Relaxed structures: Fm-3m Pt(111) on C2/m NbSb2(10-1)

16 cells of Pt(111) on 3 of NbSb2(10-1), with [1-21] along [101]; the film is strained by −1.4% and −2.0% in the plane and +2.5% along its normal. The learned potential PET-MAD placed the film on the substrate, for up to three pairs of terminations. DFT then relaxed up to 6 Å on each side of the interface, with the rest of the substrate held and the rest of the film rigid, and the same atoms of each slab alone.

The interface (Nb18Pt96Sb36), relaxed in r2SCAN+rVV10:
150
Lattice="0 9.4491 0 -10.9735 0 0 0 0 38.4" pbc="T T F"
Sb -9.142 2.594 7.017
Sb -5.484 2.594 7.017
Sb -1.826 2.594 7.017
Sb -9.139 6.398 7.507
Sb -5.481 6.398 7.507
Sb -1.823 6.398 7.507
Nb -7.318 4.447 8.44
Nb -3.66 4.447 8.44
Nb -0.002 4.447 8.44
Nb -7.315 1.426 8.974
Nb -3.657 1.426 8.974
Nb 0.001 1.426 8.974
Sb -9.14 8.643 9.299
Sb -5.482 8.643 9.299
Sb -1.824 8.643 9.299
Sb -9.144 3.189 10.284
Sb -5.486 3.189 10.284
Sb -1.828 3.189 10.284
Sb -7.316 5.905 10.897
Sb -3.658 5.905 10.897
Sb -0.001 5.905 10.897
Sb -7.315 0.344 11.608
Sb -3.657 0.344 11.608
Sb 0.001 0.344 11.608
Nb -9.145 7.701 12.19
Nb -5.487 7.701 12.19
Nb -1.829 7.701 12.19
Nb -9.146 4.648 12.85
Nb -5.487 4.642 12.847
Nb -1.828 4.649 12.85
Sb -7.317 2.539 13.377
Sb -3.657 2.539 13.376
Sb 0 2.538 13.364
Sb -7.312 6.493 14.155
Sb -3.661 6.493 14.158
Sb 0 6.488 14.173
Sb -9.158 9.111 14.782
Sb -5.485 9.129 14.766
Sb -1.817 9.109 14.784
Sb -9.163 3.686 15.61
Sb -5.486 3.687 15.615
Sb -1.812 3.684 15.609
Nb -7.33 1.567 16.041
Nb -3.643 1.565 16.04
Nb 0 1.552 16.016
Nb -10.972 7.881 16.849
Nb -7.305 7.916 16.756
Nb -3.668 7.914 16.765
Sb -9.065 5.816 17.51
Sb -1.901 5.804 17.518
Sb -5.49 5.888 17.462
Sb -9.169 0.406 17.805
Sb -1.804 0.4 17.808
Sb -5.487 0.486 17.767
Pt -6.922 2.088 19.502
Pt -4.114 2.09 19.521
Pt -8.267 4.422 19.612
Pt -5.52 4.387 19.576
Pt -2.772 4.426 19.616
Pt -6.913 6.813 19.616
Pt -4.125 6.81 19.636
Pt -9.657 2.119 19.747
Pt -0.034 4.432 19.748
Pt -1.385 2.121 19.757
Pt -9.661 6.793 19.88
Pt -1.38 6.794 19.897
Pt -0.029 9.133 19.881
Pt -8.222 9.127 20.065
Pt -5.521 9.107 20.136
Pt -2.816 9.128 20.052
Pt -8.24 2.802 22.04
Pt -5.52 2.8 21.953
Pt -2.797 2.802 22.049
Pt -6.88 5.142 22.013
Pt -4.158 5.141 22.019
Pt -0.03 2.792 22.141
Pt -9.622 5.125 22.147
Pt -9.639 0.447 22.242
Pt -1.398 0.446 22.239
Pt -1.414 5.124 22.155
Pt -8.239 7.477 22.216
Pt -5.519 7.469 22.223
Pt -2.798 7.479 22.218
Pt -0.03 7.495 22.238
Pt -6.891 0.473 22.303
Pt -4.146 0.472 22.3
Pt -6.883 3.56 24.396
Pt -4.154 3.56 24.4
Pt -5.519 5.889 24.443
Pt -8.267 1.23 24.512
Pt -5.518 1.241 24.514
Pt -2.77 1.229 24.511
Pt -0.032 1.214 24.498
Pt -9.624 3.562 24.46
Pt -1.412 3.562 24.463
Pt -8.241 5.896 24.46
Pt -2.796 5.897 24.464
Pt -0.03 5.902 24.498
Pt -9.627 8.279 24.518
Pt -6.887 8.28 24.529
Pt -4.15 8.28 24.529
Pt -1.408 8.279 24.517
Pt -9.633 1.992 26.788
Pt -6.89 1.992 26.788
Pt -4.146 1.992 26.788
Pt -1.403 1.992 26.788
Pt -8.261 4.354 26.788
Pt -5.518 4.354 26.788
Pt -2.775 4.354 26.788
Pt -0.031 4.354 26.788
Pt -9.633 6.716 26.788
Pt -6.89 6.716 26.788
Pt -4.146 6.716 26.788
Pt -1.403 6.716 26.788
Pt -8.261 9.078 26.788
Pt -5.518 9.078 26.788
Pt -2.775 9.078 26.788
Pt -0.031 9.078 26.788
Pt -9.633 0.418 29.097
Pt -6.889 0.418 29.097
Pt -4.146 0.418 29.097
Pt -1.403 0.418 29.097
Pt -8.261 2.78 29.097
Pt -5.518 2.78 29.097
Pt -2.774 2.78 29.097
Pt -0.031 2.78 29.097
Pt -9.633 5.143 29.097
Pt -6.889 5.143 29.097
Pt -4.146 5.143 29.097
Pt -1.403 5.143 29.097
Pt -8.261 7.505 29.097
Pt -5.518 7.505 29.097
Pt -2.774 7.505 29.097
Pt -0.031 7.505 29.097
Pt -8.262 1.203 31.446
Pt -5.519 1.203 31.446
Pt -2.775 1.203 31.446
Pt -0.032 1.203 31.446
Pt -9.634 3.565 31.446
Pt -6.89 3.565 31.446
Pt -4.147 3.565 31.446
Pt -1.403 3.565 31.446
Pt -8.262 5.927 31.446
Pt -5.519 5.927 31.446
Pt -2.775 5.927 31.446
Pt -0.032 5.927 31.446
Pt -9.634 8.289 31.446
Pt -6.89 8.289 31.446
Pt -4.147 8.289 31.446
Pt -1.403 8.289 31.446

The strained slab of Fm-3m Pt(111) alone (Pt96), relaxed in r2SCAN+rVV10:
96
Lattice="0 9.4491 0 -10.9735 0 0 0 0 25.6" pbc="T T F"
Pt -9.627 1.914 7.036
Pt -6.884 1.914 7.036
Pt -4.141 1.914 7.036
Pt -1.397 1.914 7.036
Pt -8.256 4.277 7.036
Pt -5.512 4.277 7.036
Pt -2.769 4.277 7.036
Pt -0.025 4.277 7.036
Pt -9.627 6.639 7.036
Pt -6.884 6.639 7.036
Pt -4.141 6.639 7.036
Pt -1.397 6.639 7.036
Pt -8.256 9.001 7.036
Pt -5.512 9.001 7.036
Pt -2.769 9.001 7.036
Pt -0.025 9.001 7.036
Pt -9.626 0.352 9.35
Pt -6.883 0.352 9.35
Pt -4.14 0.352 9.35
Pt -1.396 0.352 9.35
Pt -8.255 2.714 9.35
Pt -5.511 2.714 9.35
Pt -2.768 2.714 9.35
Pt -0.024 2.714 9.35
Pt -9.626 5.076 9.35
Pt -6.883 5.076 9.35
Pt -4.14 5.076 9.35
Pt -1.396 5.076 9.35
Pt -8.255 7.438 9.35
Pt -5.511 7.438 9.35
Pt -2.768 7.438 9.35
Pt -0.024 7.438 9.35
Pt -8.253 1.146 11.648
Pt -5.51 1.146 11.648
Pt -2.766 1.146 11.648
Pt -0.023 1.146 11.648
Pt -9.625 3.508 11.648
Pt -6.881 3.508 11.648
Pt -4.138 3.508 11.648
Pt -1.395 3.508 11.648
Pt -8.253 5.87 11.648
Pt -5.51 5.87 11.648
Pt -2.766 5.87 11.648
Pt -0.023 5.87 11.648
Pt -9.625 8.233 11.648
Pt -6.881 8.233 11.648
Pt -4.138 8.233 11.648
Pt -1.395 8.233 11.648
Pt -9.623 1.935 13.951
Pt -6.879 1.935 13.951
Pt -4.136 1.935 13.951
Pt -1.393 1.935 13.951
Pt -8.251 4.297 13.951
Pt -5.508 4.297 13.951
Pt -2.764 4.297 13.951
Pt -0.021 4.297 13.951
Pt -9.623 6.66 13.951
Pt -6.879 6.66 13.951
Pt -4.136 6.66 13.951
Pt -1.393 6.66 13.951
Pt -8.251 9.022 13.951
Pt -5.508 9.022 13.951
Pt -2.764 9.022 13.951
Pt -0.021 9.022 13.951
Pt -9.622 0.362 16.26
Pt -6.879 0.362 16.26
Pt -4.136 0.362 16.26
Pt -1.392 0.362 16.26
Pt -8.251 2.724 16.26
Pt -5.507 2.724 16.26
Pt -2.764 2.724 16.26
Pt -0.021 2.724 16.26
Pt -9.622 5.086 16.26
Pt -6.879 5.086 16.26
Pt -4.136 5.086 16.26
Pt -1.392 5.086 16.26
Pt -8.251 7.449 16.26
Pt -5.507 7.449 16.26
Pt -2.764 7.449 16.26
Pt -0.021 7.449 16.26
Pt -8.252 1.146 18.609
Pt -5.508 1.146 18.609
Pt -2.765 1.146 18.609
Pt -0.021 1.146 18.609
Pt -9.623 3.509 18.609
Pt -6.88 3.509 18.609
Pt -4.136 3.509 18.609
Pt -1.393 3.509 18.609
Pt -8.252 5.871 18.609
Pt -5.508 5.871 18.609
Pt -2.765 5.871 18.609
Pt -0.021 5.871 18.609
Pt -9.623 8.233 18.609
Pt -6.88 8.233 18.609
Pt -4.136 8.233 18.609
Pt -1.393 8.233 18.609
